Relaxed structures: P6/mmm YCu5(11-21) on Fm-3m HfN(100)

1 cell of YCu5(11-21) on 4 of HfN(100), with [2-1-1-3] along [011]; the film is strained by +4.4% and −4.5% in the plane and +0.4% along its normal. The learned potential PET-MAD placed the film on the substrate, for up to three pairs of terminations. DFT then relaxed up to 6 Å on each side of the interface, with the rest of the substrate held and the rest of the film rigid, and the same atoms of each slab alone.

The interface (30 Cu, 24 Hf, 24 N and 6 Y atoms), relaxed in r2SCAN+rVV10:
84
Lattice="6.3839 0 0 0 6.3839 0 0 0 38.4" pbc="T T F"
N 0.007 0 6.744
N 3.199 0 6.744
N 0.007 3.192 6.744
N 3.199 3.192 6.744
Hf 1.601 1.596 6.945
Hf 4.793 1.596 6.945
Hf 1.601 4.788 6.945
Hf 4.793 4.788 6.945
N 1.6 1.595 9.083
N 4.792 1.595 9.083
Hf 0.002 3.191 9.105
Hf 3.194 3.191 9.105
N 1.6 4.787 9.083
N 4.792 4.787 9.083
Hf 0.002 6.383 9.105
Hf 3.194 6.383 9.105
N 0 0 11.357
N 3.192 0 11.357
Hf 1.596 1.596 11.357
Hf 4.788 1.596 11.357
N 0 3.192 11.357
N 3.192 3.192 11.357
Hf 1.596 4.788 11.357
Hf 4.788 4.788 11.357
Hf 0.004 0.005 13.621
Hf 3.191 0 13.626
N 1.597 1.597 13.563
N 4.787 1.597 13.59
Hf 0 3.192 13.626
Hf 3.187 3.188 13.624
N 1.595 4.789 13.589
N 4.787 4.787 13.595
Hf 1.597 1.598 15.827
Hf 4.787 1.599 15.855
N 6.379 3.197 15.927
Hf 1.598 4.788 15.855
Hf 4.787 4.789 15.885
N 3.195 6.38 15.928
N 3.197 3.198 15.971
N 6.38 6.381 15.962
N 1.593 1.595 18.026
N 4.798 1.584 18.029
N 1.583 4.799 18.029
Hf 6.369 3.213 18.146
Hf 3.212 6.37 18.147
Hf 0.055 0.057 18.248
N 4.793 4.795 18.166
Hf 3.132 3.134 18.27
Cu 4.816 1.653 20.156
Cu 1.652 4.816 20.156
Cu 2.63 0.706 20.607
Cu 0.71 2.626 20.604
Y 4.737 4.737 20.642
Cu 0.372 0.371 21.357
Cu 4.564 0.429 22.468
Cu 5.685 2.46 22.503
Cu 0.429 4.563 22.468
Cu 2.461 5.682 22.505
Y 2.615 2.615 22.605
Cu 4.601 4.6 23.609
Y 0.238 0.237 24.563
Cu 3.418 0.247 24.601
Cu 0.249 3.414 24.601
Cu 4.516 2.362 24.664
Cu 2.363 4.514 24.665
Cu 2.266 2.263 25.705
Cu 2.174 0.028 26.744
Cu 4.294 1.097 26.735
Cu 0.03 2.172 26.747
Cu 1.097 4.293 26.734
Y 4.286 4.286 26.759
Cu 6.344 6.34 27.813
Cu 5.146 1.981 28.846
Cu 6.227 4.113 28.826
Cu 1.983 5.146 28.844
Cu 4.115 6.225 28.826
Y 1.965 1.963 28.885
Cu 4.034 4.032 29.909
Cu 6.086 2.825 30.91
Cu 2.822 6.087 30.908
Y 6.048 6.051 30.903
Cu 3.89 1.839 30.973
Cu 1.837 3.891 30.97
Cu 1.621 1.623 31.72

The strained slab of P6/mmm YCu5(11-21) alone (30 Cu and 6 Y atoms), relaxed in r2SCAN+rVV10:
36
Lattice="6.3839 0 0 0 6.3839 0 0 0 25.6" pbc="T T F"
Cu 2.627 0.678 7.127
Cu 0.678 2.626 7.127
Cu 4.798 1.642 7.217
Cu 1.642 4.798 7.217
Y 4.753 4.753 7.251
Cu 0.461 0.46 8.183
Cu 5.717 2.537 9.235
Cu 2.538 5.716 9.234
Cu 4.676 0.375 9.283
Y 2.522 2.521 9.251
Cu 0.376 4.675 9.284
Cu 4.543 4.542 10.304
Y 0.221 0.22 11.371
Cu 3.394 0.213 11.363
Cu 4.468 2.335 11.362
Cu 0.214 3.391 11.363
Cu 2.336 4.467 11.362
Cu 2.252 2.248 12.443
Cu 2.16 0.013 13.482
Cu 4.28 1.083 13.473
Cu 0.016 2.158 13.485
Cu 1.083 4.278 13.472
Y 4.272 4.272 13.497
Cu 6.33 6.326 14.551
Y 1.951 1.949 15.623
Cu 5.133 1.966 15.584
Cu 6.213 4.098 15.564
Cu 1.969 5.131 15.582
Cu 4.101 6.21 15.564
Cu 4.02 4.018 16.646
Cu 6.072 2.811 17.648
Y 6.035 6.036 17.641
Cu 2.808 6.073 17.646
Cu 3.876 1.825 17.711
Cu 1.823 3.876 17.707
Cu 1.607 1.609 18.457

The interface (30 Cu, 24 Hf, 24 N and 6 Y atoms), relaxed in r2SCAN+rVV10:
84
Lattice="6.3839 0 0 0 6.3839 0 0 0 38.4" pbc="T T F"
N 0.007 0 6.9
N 3.199 0 6.9
N 0.007 3.192 6.9
N 3.199 3.192 6.9
Hf 1.601 1.596 7.102
Hf 4.793 1.596 7.102
Hf 1.601 4.788 7.102
Hf 4.793 4.788 7.102
N 1.6 1.595 9.24
N 4.792 1.595 9.24
N 1.6 4.787 9.24
N 4.792 4.787 9.24
Hf 0.002 3.191 9.261
Hf 3.194 3.191 9.261
Hf 0.002 6.383 9.261
Hf 3.194 6.383 9.261
N 0 0 11.513
N 3.192 0 11.513
Hf 1.596 1.596 11.513
Hf 4.788 1.596 11.513
N 0 3.192 11.513
N 3.192 3.192 11.513
Hf 1.596 4.788 11.513
Hf 4.788 4.788 11.513
N 1.595 1.595 13.727
N 4.786 1.591 13.728
N 1.59 4.787 13.728
N 4.79 4.79 13.749
Hf 0.001 0.001 13.784
Hf 3.188 0 13.795
Hf 0 3.188 13.795
Hf 3.188 3.188 13.797
Hf 1.576 1.577 16.009
Hf 4.808 1.58 16
Hf 1.579 4.809 16
Hf 4.799 4.8 16.049
N 3.192 3.193 16.068
N 6.379 3.198 16.108
N 3.197 6.38 16.108
N 6.375 6.376 16.146
N 1.59 1.591 18.185
N 4.806 1.576 18.166
Hf 3.197 3.198 18.204
N 1.576 4.806 18.166
Hf 3.185 0.018 18.368
Hf 0.018 3.186 18.368
N 4.76 4.761 18.401
Hf 6.381 6.382 18.613
Cu 2.031 2.031 20.198
Cu 4.13 0.988 20.92
Cu 0.988 4.13 20.92
Cu 6.196 2.08 20.986
Y 4.322 4.322 21.003
Cu 2.08 6.196 20.986
Cu 6.24 6.24 21.883
Y 1.944 1.943 23.021
Cu 5.073 1.904 23.09
Cu 6.164 4.046 23.119
Cu 1.904 5.072 23.09
Cu 4.046 6.164 23.12
Cu 3.94 3.939 24.163
Cu 3.829 1.708 25.201
Cu 5.966 2.775 25.203
Cu 1.709 3.827 25.201
Cu 2.775 5.965 25.204
Y 5.992 5.992 25.188
Cu 1.626 1.624 26.282
Cu 3.651 0.463 27.319
Cu 5.767 1.536 27.318
Y 3.645 3.645 27.332
Cu 0.464 3.65 27.319
Cu 1.534 5.769 27.32
Cu 5.707 5.705 28.389
Y 1.328 1.33 29.429
Cu 4.517 1.332 29.439
Cu 5.575 3.481 29.402
Cu 1.334 4.515 29.439
Cu 3.479 5.576 29.402
Cu 3.39 3.389 30.491
Y 5.48 5.48 31.425
Cu 5.436 2.214 31.468
Cu 2.212 5.436 31.467
Cu 3.19 1.212 31.55
Cu 1.214 3.191 31.553

The strained slab of P6/mmm YCu5(11-21) alone (30 Cu and 6 Y atoms), relaxed in r2SCAN+rVV10:
36
Lattice="6.3839 0 0 0 6.3839 0 0 0 25.6" pbc="T T F"
Cu 2.233 2.233 7.119
Cu 4.143 1.024 7.934
Cu 6.345 1.995 7.854
Cu 1.024 4.143 7.934
Y 4.188 4.187 7.936
Cu 1.996 6.344 7.855
Cu 6.202 6.202 8.921
Y 1.891 1.891 9.933
Cu 5.086 1.882 9.984
Cu 6.121 4.022 10.023
Cu 1.882 5.085 9.984
Cu 4.021 6.121 10.023
Cu 3.895 3.895 11.039
Cu 3.812 1.689 12.094
Cu 5.949 2.75 12.107
Cu 1.689 3.81 12.094
Cu 2.751 5.947 12.108
Y 5.954 5.954 12.115
Cu 1.605 1.602 13.181
Cu 3.63 0.441 14.218
Cu 5.745 1.514 14.217
Cu 0.443 3.628 14.218
Y 3.623 3.624 14.231
Cu 1.512 5.747 14.219
Cu 5.685 5.684 15.288
Y 1.306 1.308 16.328
Cu 4.496 1.31 16.337
Cu 5.553 3.459 16.301
Cu 1.313 4.493 16.338
Cu 3.458 5.555 16.301
Cu 3.368 3.367 17.39
Y 5.458 5.458 18.324
Cu 3.168 1.19 18.449
Cu 5.415 2.193 18.366
Cu 2.19 5.415 18.365
Cu 1.192 3.17 18.452
